Relaxed structures from a DFT study of Sn on S's site in free-standing monolayer SnS (puckered)

They can include metastable forms and reference structures, such as a clean host or a free molecule. Learned potentials proposed many of the starting structures, and made any amorphous part.

A slab (S49Sn51, charge +2), relaxed in HSE06:
100
Lattice="19.8228 0 0 0 22.1929 0 0 0 19" pbc="T T F"
Sn 4.055 0.05 7.645
Sn 15.768 0.048 7.647
Sn 0 4.572 7.629
Sn 15.786 4.502 7.75
Sn 0.001 17.522 7.664
Sn 4.038 4.506 7.752
Sn 7.972 4.474 7.847
Sn 11.855 4.471 7.848
S 2.008 20.508 7.826
S 17.815 20.504 7.83
Sn 7.967 22.131 7.788
Sn 11.857 22.132 7.789
S 1.967 2.762 7.909
S 17.857 2.758 7.911
Sn 0 8.914 7.899
Sn 3.993 8.902 7.944
Sn 15.83 8.904 7.945
Sn 0.001 13.224 7.944
Sn 3.96 17.727 7.922
Sn 15.862 17.724 7.923
Sn 19.818 0.14 7.986
Sn 7.924 8.861 8.047
Sn 11.904 8.862 8.047
Sn 3.996 13.265 8.012
Sn 15.829 13.268 8.013
Sn 7.923 17.738 8.003
Sn 11.898 17.737 8.003
S 5.98 2.737 8.148
S 13.847 2.732 8.149
Sn 7.952 13.288 8.117
Sn 11.869 13.29 8.118
S 9.912 2.712 8.243
S 2.011 7.158 8.233
S 17.812 7.16 8.232
S 5.936 20.461 8.214
S 13.886 20.46 8.216
S 5.918 7.071 8.345
S 13.907 7.071 8.347
S 2.008 15.936 8.298
S 17.817 15.936 8.299
S 9.912 20.384 8.273
S 9.915 7.133 8.386
S 1.998 11.516 8.37
S 17.827 11.516 8.37
S 5.989 11.546 8.472
S 9.91 11.51 8.522
S 13.835 11.55 8.473
S 5.901 16.027 8.455
S 9.91 16.032 8.478
S 13.92 16.023 8.455
S 0.001 18.298 10.141
S 3.902 0.581 10.182
S 15.925 0.576 10.185
S -0.001 4.915 10.2
S 7.928 0.465 10.308
S 11.897 0.466 10.31
S 3.831 4.706 10.347
S 15.99 4.71 10.345
Sn 1.854 20.09 10.262
Sn 17.966 20.088 10.267
Sn 2.101 2.47 10.401
Sn 17.728 2.462 10.403
S 7.917 4.867 10.414
S 11.911 4.861 10.414
S 0.001 9.262 10.449
S 3.792 18.461 10.439
S 16.028 18.457 10.439
S 3.959 9.295 10.493
S 15.865 9.297 10.494
S 0.001 13.736 10.47
S 3.94 13.752 10.544
S 15.885 13.754 10.545
S 7.865 18.327 10.507
S 11.955 18.325 10.507
S 7.895 9.222 10.602
S 11.928 9.228 10.601
S 7.921 13.82 10.64
S 11.9 13.819 10.642
Sn 5.981 2.228 10.672
Sn 13.847 2.228 10.674
Sn 1.949 6.632 10.738
Sn 17.871 6.633 10.737
Sn 9.913 2.188 10.76
Sn 5.94 6.549 10.836
Sn 13.887 6.545 10.839
Sn 1.96 15.478 10.847
Sn 17.865 15.479 10.848
Sn 9.911 20.023 10.836
Sn 5.929 20.13 10.773
Sn 13.892 20.126 10.774
Sn 9.915 6.589 10.897
Sn 1.974 11.02 10.897
Sn 17.851 11.02 10.898
Sn 9.911 10.941 11.029
Sn 5.926 11.009 10.985
Sn 13.899 11.013 10.985
Sn 5.917 15.506 10.975
Sn 13.905 15.506 10.975
Sn 9.91 15.569 11.006
Sn 0 0.016 11.371

A slab (S49Sn51, charge +2), relaxed in HSE06:
100
Lattice="19.8228 0 0 0 22.1929 0 0 0 19" pbc="T T F"
Sn 4.058 0.05 7.641
Sn 15.764 0.045 7.633
Sn 0.004 4.564 7.628
Sn 0.001 17.511 7.646
Sn 15.787 4.497 7.743
Sn 4.038 4.496 7.751
Sn 7.971 4.466 7.846
Sn 11.856 4.464 7.843
S 2.005 20.507 7.816
S 17.815 20.499 7.807
Sn 7.966 22.126 7.781
Sn 11.855 22.127 7.778
S 1.968 2.75 7.922
S 17.86 2.753 7.909
Sn 0.001 8.905 7.89
Sn 3.996 8.894 7.941
Sn 15.83 8.893 7.937
Sn 0.001 13.212 7.931
Sn 3.96 17.721 7.911
Sn 15.862 17.718 7.906
Sn 19.82 0.136 7.99
Sn 7.926 8.852 8.045
Sn 11.903 8.852 8.043
Sn 3.997 13.256 8.004
Sn 15.827 13.255 8.001
Sn 7.923 17.73 7.992
Sn 11.9 17.728 7.991
S 5.979 2.727 8.147
S 13.848 2.724 8.141
Sn 7.953 13.283 8.111
Sn 11.87 13.282 8.11
S 9.913 2.704 8.239
S 2.013 7.151 8.228
S 17.814 7.151 8.226
S 5.936 20.456 8.205
S 13.885 20.455 8.201
S 5.92 7.062 8.345
S 13.906 7.063 8.343
S 2.008 15.927 8.283
S 17.816 15.927 8.282
S 9.911 20.379 8.264
S 9.914 7.122 8.384
S 1.999 11.507 8.363
S 17.826 11.506 8.361
S 5.9 16.021 8.447
S 13.922 16.017 8.444
S 5.99 11.538 8.467
S 9.911 11.505 8.517
S 13.834 11.539 8.465
S 9.911 16.024 8.468
S -0.001 18.286 10.125
S 3.902 0.569 10.18
S 15.927 0.568 10.172
S 0.001 4.908 10.197
Sn 17.968 20.076 10.241
S 7.927 0.457 10.303
S 11.898 0.456 10.3
S 3.839 4.707 10.344
S 15.988 4.704 10.337
Sn 1.852 20.079 10.25
Sn 2.101 2.456 10.414
Sn 17.73 2.455 10.4
S 7.919 4.854 10.413
S 11.912 4.852 10.41
S 0.001 9.254 10.441
S 3.791 18.455 10.429
S 16.031 18.453 10.423
S 3.96 9.289 10.49
S 15.865 9.289 10.486
S 0.001 13.728 10.456
S 3.939 13.746 10.535
S 15.885 13.745 10.532
S 7.867 18.32 10.496
S 11.957 18.32 10.494
S 7.897 9.219 10.599
S 11.928 9.221 10.597
S 7.92 13.816 10.635
S 11.902 13.815 10.633
Sn 5.98 2.22 10.671
Sn 13.848 2.219 10.665
Sn 1.952 6.628 10.734
Sn 17.872 6.626 10.732
Sn 9.914 2.178 10.755
Sn 5.941 6.539 10.837
Sn 13.889 6.536 10.835
Sn 1.958 15.472 10.833
Sn 17.865 15.472 10.831
Sn 9.912 20.015 10.826
Sn 5.931 20.124 10.763
Sn 13.892 20.124 10.759
Sn 9.917 6.578 10.895
Sn 1.974 11.013 10.891
Sn 17.851 11.012 10.889
Sn 9.913 10.936 11.024
Sn 5.927 11.005 10.98
Sn 13.899 11.005 10.978
Sn 5.916 15.501 10.967
Sn 13.908 15.499 10.964
Sn 9.912 15.565 10.997
Sn 19.812 22.185 11.372

A slab (S49Sn51, charge +1, net moment 1 μB), relaxed in HSE06:
100
Lattice="19.8228 0 0 0 22.1929 0 0 0 19" pbc="T T F"
Sn 19.819 22.028 7.541
Sn 0.011 17.618 7.691
Sn 11.857 0.01 7.823
Sn 15.797 0.07 7.751
Sn 0.003 13.219 7.816
Sn 3.967 13.24 7.845
Sn 15.849 13.236 7.804
Sn 11.881 13.251 7.825
Sn 3.983 17.71 7.807
Sn 7.934 17.71 7.819
Sn 11.904 17.719 7.793
Sn 15.862 17.714 7.774
Sn 11.861 4.445 7.885
Sn 15.822 4.529 7.881
Sn 0 8.827 7.936
Sn 7.881 8.784 7.902
Sn 11.871 8.834 7.888
Sn 15.87 8.824 7.882
Sn 7.92 13.264 7.851
S 17.81 20.423 7.917
Sn 7.934 22.189 7.893
Sn 3.996 0.087 7.994
Sn 7.911 4.463 7.988
Sn 3.942 8.822 7.959
S 2.04 20.405 8.008
S 17.829 15.955 8.145
S 13.865 2.723 8.232
S 17.826 2.787 8.246
Sn 0.081 4.407 8.152
Sn 3.889 4.387 8.224
S 9.898 11.517 8.237
S 13.859 11.512 8.223
S 17.836 11.511 8.24
S 2.005 15.956 8.173
S 5.946 15.974 8.227
S 9.924 15.99 8.198
S 13.893 15.994 8.202
S 9.899 20.444 8.221
S 13.879 20.496 8.164
S 9.891 2.708 8.315
S 5.883 7.018 8.347
S 9.885 7.088 8.313
S 13.871 7.102 8.293
S 17.851 7.073 8.338
S 1.985 11.504 8.268
S 5.952 11.527 8.278
S 5.931 20.485 8.286
S 1.976 7.116 8.429
S 5.907 2.728 8.451
S 1.812 2.473 8.923
S 19.804 18.199 10.204
S 15.84 0.482 10.301
S 11.899 13.772 10.345
S 15.854 13.759 10.321
S 19.815 13.761 10.328
S 3.916 18.235 10.348
S 7.946 18.182 10.34
S 11.939 18.228 10.311
S 15.948 18.312 10.301
S 7.985 0.432 10.436
S 11.893 0.446 10.358
Sn 0.286 0.631 10.372
S 11.896 4.897 10.423
S 15.85 4.884 10.44
S 7.911 9.312 10.413
S 11.886 9.329 10.406
S 15.842 9.351 10.393
S 19.8 9.35 10.45
S 3.958 13.764 10.364
S 7.941 13.79 10.371
Sn 17.918 20.03 10.422
S 7.936 4.911 10.516
S 3.969 9.355 10.472
Sn 1.927 19.933 10.503
S 4.1 0.358 10.59
S 19.775 4.963 10.645
Sn 13.833 2.205 10.744
Sn 17.635 2.333 10.723
S 3.948 4.979 10.678
Sn 1.976 15.493 10.71
Sn 9.922 15.529 10.731
Sn 13.875 15.493 10.722
Sn 17.834 15.498 10.684
Sn 9.931 19.918 10.743
Sn 13.897 19.995 10.693
Sn 9.948 2.191 10.826
Sn 13.853 6.641 10.819
Sn 1.97 11.097 10.807
Sn 5.956 11.087 10.811
Sn 9.902 11.061 10.768
Sn 13.863 11.086 10.759
Sn 17.812 11.097 10.783
Sn 5.95 15.501 10.75
Sn 5.963 19.919 10.797
Sn 6.062 2.127 10.95
Sn 9.924 6.642 10.851
Sn 5.985 6.696 10.903
Sn 17.793 6.694 10.883
Sn 1.936 6.739 10.973
Sn 2.454 2.212 11.459

A slab (S49Sn51, charge +1, net moment 1 μB), relaxed in HSE06:
100
Lattice="19.8228 0 0 0 22.1929 0 0 0 19" pbc="T T F"
Sn 4.044 0.01 7.629
Sn 15.797 0.065 7.601
Sn 0.029 17.643 7.597
Sn 11.852 4.476 7.735
Sn 15.795 4.508 7.702
Sn 19.786 4.491 7.684
Sn 3.996 17.717 7.734
Sn 7.95 22.162 7.718
Sn 11.868 22.178 7.701
Sn 3.988 4.46 7.756
Sn 7.943 4.465 7.755
Sn 0 8.871 7.776
Sn 3.956 8.857 7.81
Sn 11.866 8.89 7.815
Sn 15.842 8.883 7.776
Sn 0.006 13.253 7.761
Sn 3.978 13.282 7.789
Sn 7.936 13.312 7.838
Sn 11.893 13.295 7.849
Sn 15.853 13.274 7.793
Sn 7.964 17.721 7.77
Sn 11.932 17.768 7.807
Sn 15.899 17.795 7.775
S 17.839 20.519 7.763
Sn 7.89 8.845 7.851
S 2.014 20.519 7.915
Sn 0.051 0.163 8.044
S 1.95 2.66 7.962
S 17.804 2.734 7.98
S 5.956 2.725 8.106
S 9.902 2.714 8.131
S 13.84 2.741 8.075
S 17.832 7.131 8.134
S 2 15.971 8.112
S 17.839 16.003 8.12
S 5.962 20.437 8.117
S 9.917 20.426 8.135
S 13.883 20.478 8.099
S 1.984 7.118 8.167
S 5.897 7.062 8.212
S 9.884 7.137 8.205
S 13.856 7.143 8.162
S 1.992 11.539 8.18
S 13.866 11.544 8.214
S 17.835 11.536 8.174
S 5.965 11.57 8.226
S 9.914 11.557 8.235
S 5.964 15.987 8.159
S 9.957 16.018 8.212
S 13.948 16.073 8.24
S 0.02 18.293 10.101
S 3.967 0.513 10.182
S 7.935 0.477 10.237
S 11.887 0.475 10.225
S 15.836 0.518 10.151
S 19.793 4.872 10.227
Sn 18 20.073 10.193
S 3.867 4.761 10.318
S 7.91 4.883 10.304
S 11.884 4.907 10.275
S 15.847 4.898 10.251
S -0.001 9.317 10.305
S 3.959 9.331 10.335
S 15.862 9.318 10.31
S 0.002 13.769 10.278
S 3.955 13.797 10.311
S 15.885 13.776 10.316
S 3.95 18.24 10.253
S 7.935 18.232 10.291
S 11.954 18.303 10.32
S 16.037 18.459 10.314
Sn 2.023 2.187 10.422
S 7.899 9.309 10.376
S 11.885 9.322 10.351
S 7.943 13.82 10.358
S 11.929 13.808 10.372
Sn 1.996 20.056 10.405
Sn 17.702 2.302 10.485
Sn 5.989 2.232 10.628
Sn 9.906 2.211 10.649
Sn 13.834 2.245 10.594
Sn 5.959 19.956 10.647
Sn 13.896 20.114 10.644
Sn 1.931 6.595 10.681
Sn 5.897 6.556 10.721
Sn 9.902 6.628 10.723
Sn 13.859 6.647 10.681
Sn 17.827 6.639 10.654
Sn 1.975 11.063 10.709
Sn 5.928 11.069 10.748
Sn 13.882 11.051 10.736
Sn 17.843 11.056 10.704
Sn 1.982 15.516 10.651
Sn 5.942 15.547 10.694
Sn 13.912 15.509 10.742
Sn 17.87 15.511 10.653
Sn 9.927 15.551 10.738
Sn 9.925 19.985 10.674
Sn 9.894 11.047 10.755
Sn 19.625 0.133 11.403

A slab (S49Sn51), relaxed in HSE06:
100
Lattice="19.8228 0 0 0 22.1929 0 0 0 19" pbc="T T F"
Sn 0.001 17.624 7.742
Sn 0.003 22.028 7.692
Sn 3.97 17.716 7.849
Sn 7.931 17.697 7.839
Sn 11.894 17.698 7.839
Sn 15.856 17.718 7.85
Sn 7.947 0.003 7.93
Sn 11.876 0.003 7.929
Sn 4.014 0.055 7.939
Sn 15.81 0.057 7.935
Sn 0 13.219 7.904
Sn 3.967 13.236 7.904
Sn 15.856 13.235 7.904
Sn 7.921 13.274 7.908
Sn 11.902 13.273 7.908
Sn 3.945 8.809 8.036
Sn 7.934 8.822 7.99
Sn 11.886 8.823 7.989
Sn 15.877 8.81 8.034
S 2.021 20.384 7.994
S 17.805 20.386 7.991
Sn 7.899 4.428 8.056
Sn 11.921 4.428 8.054
Sn 0 8.797 8.056
Sn 3.875 4.399 8.169
Sn 15.943 4.404 8.161
S 2 15.954 8.206
S 9.913 15.959 8.226
S 17.823 15.955 8.206
Sn 0 4.353 8.333
S 1.985 11.515 8.346
S 5.953 11.522 8.33
S 13.87 11.521 8.329
S 17.838 11.515 8.345
S 9.912 11.57 8.321
S 5.936 15.985 8.257
S 13.89 15.987 8.258
S 9.912 20.442 8.264
S 5.959 20.459 8.255
S 13.865 20.461 8.253
S 9.911 2.703 8.39
S 13.918 2.68 8.449
S 5.956 7.109 8.42
S 9.91 7.071 8.41
S 13.864 7.111 8.418
S 5.903 2.679 8.453
S 1.971 7.087 8.519
S 17.852 7.087 8.517
S 1.967 2.635 8.79
S 17.85 2.642 8.778
S 0 18.195 10.244
S 7.933 18.173 10.348
S 11.893 18.175 10.349
S 0 13.787 10.405
S 3.963 13.789 10.411
S 7.921 13.81 10.42
S 11.904 13.81 10.42
S 15.86 13.788 10.411
S 3.897 18.267 10.377
S 15.931 18.272 10.377
S 4.067 0.262 10.506
S 15.759 0.265 10.502
S 7.961 0.411 10.469
S 11.864 0.412 10.467
Sn 0.002 0.537 10.532
S 3.98 9.366 10.54
S 7.948 9.368 10.498
S 11.874 9.368 10.497
S 15.843 9.366 10.538
Sn 1.899 20.015 10.485
Sn 17.928 20.018 10.481
S 7.922 4.875 10.578
S 11.9 4.875 10.576
S 4.003 4.982 10.649
S 15.817 4.984 10.643
S 0 9.373 10.559
Sn 1.983 15.528 10.746
Sn 17.841 15.528 10.746
S -0.002 4.941 10.815
Sn 5.944 15.532 10.783
Sn 13.88 15.532 10.783
Sn 9.912 15.556 10.766
Sn 5.943 19.939 10.78
Sn 9.912 19.896 10.776
Sn 13.883 19.943 10.778
Sn 5.972 2.084 10.941
Sn 13.853 2.086 10.937
Sn 9.912 2.171 10.893
Sn 9.911 6.603 10.936
Sn 1.992 11.105 10.884
Sn 5.966 11.102 10.863
Sn 9.911 11.113 10.853
Sn 13.857 11.102 10.862
Sn 17.831 11.105 10.884
Sn 5.98 6.679 10.958
Sn 13.841 6.68 10.956
Sn 1.995 6.681 11.063
Sn 17.824 6.682 11.06
Sn 2.328 2.085 11.308
Sn 17.499 2.092 11.296

A slab (S49Sn51), relaxed in HSE06:
100
Lattice="19.8228 0 0 0 22.1929 0 0 0 19" pbc="T T F"
Sn 4.01 0.053 7.64
Sn 7.97 8.892 7.649
Sn 3.952 13.289 7.642
Sn 11.89 13.321 7.645
Sn 15.85 13.303 7.638
Sn 19.81 13.283 7.632
Sn 11.84 17.707 7.644
Sn 15.798 17.725 7.647
Sn 19.766 17.729 7.572
Sn 7.952 0.006 7.702
Sn 11.897 4.449 7.738
Sn 3.976 4.451 7.725
Sn 7.939 4.456 7.722
Sn 11.942 8.825 7.708
Sn 15.889 8.822 7.714
Sn 19.815 8.833 7.689
Sn 3.961 8.861 7.662
Sn 7.914 13.303 7.666
Sn 3.912 17.844 7.695
Sn 7.885 17.782 7.701
S 2 20.481 7.73
Sn 11.89 22.179 7.729
Sn 15.798 22.17 7.679
Sn 0.076 4.376 7.808
Sn 15.89 4.401 7.817
S 5.987 7.181 8.038
S 1.977 11.557 8.029
S 5.932 11.551 8.029
S 9.895 11.579 8.032
S 13.873 11.583 8.045
S 17.832 11.565 8.039
S 9.848 15.997 8.049
S 13.816 15.959 7.984
S 17.819 15.997 7.994
S 1.967 16.06 8.01
S 17.802 20.511 7.991
S 17.891 2.563 8.115
S 5.96 2.72 8.112
S 9.918 2.713 8.111
S 13.887 2.713 8.135
S 1.969 7.116 8.084
S 9.945 7.128 8.089
S 13.929 7.059 8.12
S 17.851 7.094 8.135
S 5.872 16.093 8.104
S 13.841 20.416 8.1
S 5.964 20.464 8.06
S 9.911 20.45 8.089
Sn 19.787 0.178 8.152
S 2.047 2.679 8.201
S 19.817 13.793 10.145
S 19.797 18.271 10.094
S 4.049 0.383 10.197
S 15.807 0.437 10.245
S 7.947 0.462 10.229
S 11.884 0.487 10.248
S 4.04 5.047 10.214
S 7.94 4.954 10.234
S 3.959 9.353 10.179
S 7.951 9.384 10.169
S 11.916 9.367 10.209
S 15.859 9.371 10.216
S 19.819 9.369 10.199
S 3.935 13.79 10.16
S 7.878 13.788 10.19
S 11.863 13.793 10.16
S 15.856 13.816 10.157
S 15.781 18.09 10.159
S 11.848 18.154 10.176
S 7.891 18.252 10.22
Sn 1.833 20.035 10.161
S 15.916 4.843 10.34
S 0.037 4.884 10.313
S 11.909 4.913 10.266
S 3.807 18.422 10.254
Sn 1.948 15.53 10.528
Sn 17.821 15.541 10.522
Sn 13.868 15.564 10.528
Sn 17.791 20.056 10.511
Sn 17.877 1.926 10.553
Sn 5.941 2.178 10.619
Sn 9.909 2.218 10.628
Sn 13.92 6.613 10.648
Sn 2.013 6.678 10.621
Sn 9.919 6.668 10.618
Sn 5.99 6.757 10.578
Sn 1.979 11.098 10.559
Sn 5.948 11.092 10.555
Sn 9.933 11.117 10.558
Sn 13.886 11.119 10.571
Sn 17.841 11.106 10.569
Sn 5.915 15.506 10.592
Sn 9.894 15.519 10.569
Sn 13.856 19.829 10.601
Sn 9.896 19.931 10.605
Sn 5.933 20.081 10.596
Sn 13.841 2.223 10.651
Sn 17.897 6.615 10.664
Sn 2.235 2.233 10.777
Sn 0.298 0.069 11.428

A slab (S49Sn51, charge -1, net moment 1 μB), relaxed in HSE06:
100
Lattice="19.8228 0 0 0 22.1929 0 0 0 19" pbc="T T F"
Sn 7.939 17.689 7.749
Sn 11.889 17.691 7.75
Sn 0.002 13.294 7.833
Sn 3.95 13.286 7.801
Sn 7.918 13.275 7.757
Sn 11.909 13.273 7.756
Sn 15.877 13.284 7.801
Sn 3.987 17.748 7.825
Sn 15.84 17.749 7.826
Sn 0.002 17.762 7.841
Sn 7.935 0.01 7.925
Sn 11.891 0.011 7.926
Sn 3.933 8.821 7.924
Sn 15.894 8.821 7.924
Sn 7.931 8.851 7.862
Sn 11.896 8.852 7.863
Sn 0.003 22.054 7.925
Sn 3.987 0.012 8
Sn 15.839 0.014 8
Sn 7.899 4.429 7.998
Sn 11.928 4.428 7.998
Sn 0.002 8.804 7.954
Sn 3.893 4.381 8.089
Sn 15.932 4.384 8.09
S 9.915 15.943 8.103
S 5.975 15.957 8.122
S 13.853 15.959 8.123
S 13.907 11.549 8.185
S 1.974 11.562 8.236
S 5.921 11.551 8.184
S 9.914 11.554 8.158
S 17.853 11.562 8.236
S 1.979 16.026 8.183
S 17.847 16.026 8.183
S 2.037 20.376 8.22
S 17.79 20.379 8.219
S 9.913 20.459 8.227
Sn 0.003 4.292 8.265
S 5.952 7.143 8.311
S 9.913 7.119 8.293
S 13.875 7.143 8.312
S 5.976 20.446 8.254
S 13.851 20.447 8.254
S 5.927 2.686 8.431
S 9.913 2.72 8.353
S 13.9 2.686 8.433
S 1.964 7.094 8.411
S 17.864 7.093 8.412
S 2.016 2.636 8.723
S 17.811 2.638 8.721
S 0.002 13.818 10.336
S 3.968 13.816 10.307
S 7.931 13.768 10.262
S 11.897 13.767 10.261
S 15.859 13.815 10.307
S 4.032 18.121 10.34
S 7.966 18.127 10.267
S 11.861 18.128 10.268
S 15.797 18.124 10.34
S 0.002 9.407 10.448
S 3.969 9.4 10.417
S 7.939 9.417 10.357
S 11.888 9.417 10.358
S 15.859 9.399 10.417
S 0.001 18.203 10.377
S 4.099 0.296 10.549
S 15.729 0.297 10.55
S 7.973 0.432 10.457
S 11.853 0.431 10.458
S 7.933 4.951 10.501
S 11.894 4.952 10.501
S 4.014 5.024 10.559
S 15.812 5.025 10.561
Sn 9.914 15.495 10.637
S 0.003 4.95 10.729
Sn 5.959 11.146 10.719
Sn 13.868 11.145 10.719
Sn 9.913 11.169 10.695
Sn 1.998 15.555 10.704
Sn 5.955 15.56 10.656
Sn 13.872 15.557 10.656
Sn 17.829 15.555 10.703
Sn 9.914 19.864 10.719
Sn 1.902 20.006 10.735
Sn 17.922 20.005 10.733
Sn 0.003 0.366 10.777
Sn 5.976 6.736 10.85
Sn 9.913 6.683 10.824
Sn 1.988 11.141 10.767
Sn 17.839 11.141 10.767
Sn 5.961 19.843 10.755
Sn 13.866 19.845 10.756
Sn 5.977 2.107 10.926
Sn 13.85 2.107 10.927
Sn 9.913 2.186 10.857
Sn 13.85 6.738 10.851
Sn 1.997 6.696 10.952
Sn 17.83 6.696 10.953
Sn 17.559 2.105 11.249
Sn 2.27 2.104 11.251

A slab (S49Sn51, charge -2), relaxed in HSE06:
100
Lattice="19.8228 0 0 0 22.1929 0 0 0 19" pbc="T T F"
Sn 7.914 13.275 7.771
Sn 11.915 13.271 7.768
Sn 7.941 17.665 7.819
Sn 11.888 17.666 7.819
Sn 0.006 21.919 7.808
Sn 3.923 8.837 7.936
Sn 15.904 8.835 7.934
Sn 7.921 8.883 7.859
Sn 11.905 8.883 7.858
Sn 3.934 13.338 7.866
Sn 15.892 13.335 7.863
Sn 0.002 13.363 7.921
Sn 3.968 17.777 7.947
Sn 15.858 17.775 7.943
Sn 7.891 4.415 8.012
Sn 11.935 4.415 8.012
Sn 0.002 8.82 7.977
Sn 7.914 22.185 8.014
Sn 11.91 22.186 8.013
Sn 3.899 4.367 8.09
Sn 15.929 4.367 8.088
S 9.915 11.519 8.138
Sn 0 17.865 8.058
Sn 3.935 22.112 8.133
Sn 15.89 22.117 8.129
Sn 0.002 4.259 8.24
S 5.891 11.574 8.194
S 13.937 11.571 8.192
S 6.003 15.924 8.16
S 9.916 15.92 8.155
S 13.827 15.927 8.16
S 5.94 7.162 8.307
S 9.912 7.159 8.27
S 13.887 7.161 8.305
S 1.964 11.603 8.281
S 17.864 11.603 8.28
S 1.958 16.068 8.316
S 17.867 16.065 8.314
S 9.913 20.464 8.306
S 9.913 2.717 8.382
S 1.958 7.102 8.411
S 17.871 7.101 8.41
S 5.978 20.411 8.37
S 13.848 20.413 8.367
S 5.933 2.68 8.464
S 13.894 2.681 8.462
S 2.057 20.298 8.55
S 17.772 20.306 8.543
S 2.03 2.634 8.702
S 17.797 2.633 8.701
S 7.924 9.43 10.35
S 11.903 9.427 10.348
S 7.947 13.701 10.271
S 11.883 13.7 10.268
S 7.99 18.103 10.341
S 11.838 18.104 10.34
S 3.959 9.405 10.426
S 15.867 9.404 10.424
S 0.001 13.83 10.431
S 3.97 13.832 10.373
S 15.856 13.828 10.37
S 15.695 17.992 10.447
S 7.972 0.456 10.532
S 11.855 0.458 10.531
S 7.939 4.991 10.497
S 11.887 4.99 10.497
S 0.003 9.416 10.47
S 4.136 17.986 10.45
Sn 0.001 0.256 10.606
S 15.716 0.335 10.648
S 4.014 5.025 10.559
S 15.815 5.024 10.556
S 19.82 18.173 10.622
S 4.111 0.335 10.651
S 0.001 4.936 10.703
Sn 5.955 11.162 10.724
Sn 9.915 11.2 10.676
Sn 13.871 11.16 10.723
Sn 9.916 15.408 10.678
Sn 5.946 15.594 10.7
Sn 13.883 15.59 10.7
Sn 9.914 6.732 10.8
Sn 5.965 6.754 10.84
Sn 13.864 6.754 10.838
Sn 1.987 11.148 10.798
Sn 17.84 11.148 10.797
Sn 2.001 15.574 10.822
Sn 17.823 15.572 10.821
Sn 9.914 19.85 10.788
Sn 9.913 2.206 10.892
Sn 1.99 6.677 10.945
Sn 17.835 6.677 10.944
Sn 5.967 19.774 10.858
Sn 13.859 19.777 10.856
Sn 5.969 2.142 10.971
Sn 13.859 2.144 10.97
Sn 1.813 20.042 11.106
Sn 18.002 20.039 11.098
Sn 2.169 2.064 11.232
Sn 17.658 2.064 11.231

A slab (S49Sn51, charge +2), relaxed in r2SCAN+rVV10:
100
Lattice="19.7938 0 0 0 21.7673 0 0 0 19" pbc="T T F"
Sn 0 4.52 7.541
S 1.972 2.687 7.759
S 17.822 2.688 7.759
Sn 4.048 4.438 7.763
Sn 15.745 4.438 7.762
Sn 4.025 21.728 7.778
Sn 15.769 21.727 7.778
Sn 7.969 4.423 7.867
Sn 11.825 4.422 7.866
Sn 0 8.784 7.922
Sn 7.944 21.71 7.908
Sn 11.85 21.71 7.908
Sn 3.957 8.788 7.959
Sn 15.836 8.788 7.958
Sn 0 13.067 8.038
Sn 0 17.349 7.967
Sn 7.904 8.759 8.055
Sn 11.889 8.759 8.055
Sn 3.958 13.079 8.088
Sn 15.835 13.079 8.088
Sn 3.987 17.365 8.073
Sn 7.928 17.378 8.095
Sn 11.866 17.378 8.095
Sn 15.806 17.364 8.073
Sn 0 0.054 8.173
S 6 2.691 8.235
S 13.794 2.691 8.234
Sn 7.936 13.047 8.188
Sn 11.858 13.047 8.189
S 1.992 20.041 8.235
S 17.8 20.038 8.234
S 9.897 2.67 8.346
S 2.006 7.019 8.276
S 17.788 7.019 8.276
S 5.87 6.949 8.392
S 13.923 6.949 8.392
S 5.934 20.02 8.407
S 9.897 19.968 8.423
S 13.859 20.02 8.407
S 9.897 7.065 8.456
S 1.975 11.323 8.477
S 17.819 11.323 8.477
S 1.988 15.655 8.503
S 17.806 15.656 8.503
S 9.896 11.172 8.602
S 5.953 11.342 8.555
S 13.841 11.342 8.554
S 5.958 15.612 8.557
S 13.834 15.611 8.557
S 9.897 15.671 8.611
S 0 4.771 10.142
Sn 2.074 2.403 10.236
Sn 17.719 2.404 10.235
S 3.935 0.632 10.288
S 15.858 0.632 10.287
S 7.925 0.468 10.422
S 11.869 0.469 10.422
S 3.679 4.463 10.373
S 16.113 4.465 10.373
S 7.91 4.856 10.435
S 11.884 4.856 10.435
S 0 9.07 10.483
S 3.924 9.127 10.522
S 15.87 9.126 10.521
S 0 17.945 10.489
S 7.8 9.006 10.646
S 11.993 9.007 10.645
S 0 13.482 10.583
S 3.939 13.474 10.64
S 15.855 13.475 10.64
S 3.929 17.907 10.598
S 7.886 17.907 10.619
S 11.907 17.907 10.619
S 15.863 17.905 10.598
S 7.944 13.447 10.73
S 11.849 13.446 10.73
Sn 1.947 19.693 10.745
Sn 17.846 19.692 10.744
Sn 5.996 2.27 10.785
Sn 13.798 2.27 10.785
Sn 1.92 6.483 10.782
Sn 17.874 6.483 10.782
Sn 9.897 2.181 10.879
Sn 6.047 6.657 10.896
Sn 13.749 6.654 10.896
Sn 9.898 6.521 10.979
Sn 1.941 10.838 11.004
Sn 17.852 10.838 11.004
Sn 1.964 15.218 11.045
Sn 17.829 15.218 11.045
Sn 5.929 19.643 10.967
Sn 9.897 19.64 10.986
Sn 13.865 19.642 10.967
Sn 9.898 10.742 11.104
Sn 5.849 10.86 11.075
Sn 13.945 10.859 11.075
Sn 5.932 15.2 11.095
Sn 9.897 15.216 11.148
Sn 13.862 15.199 11.095
Sn 19.79 0.63 11.459
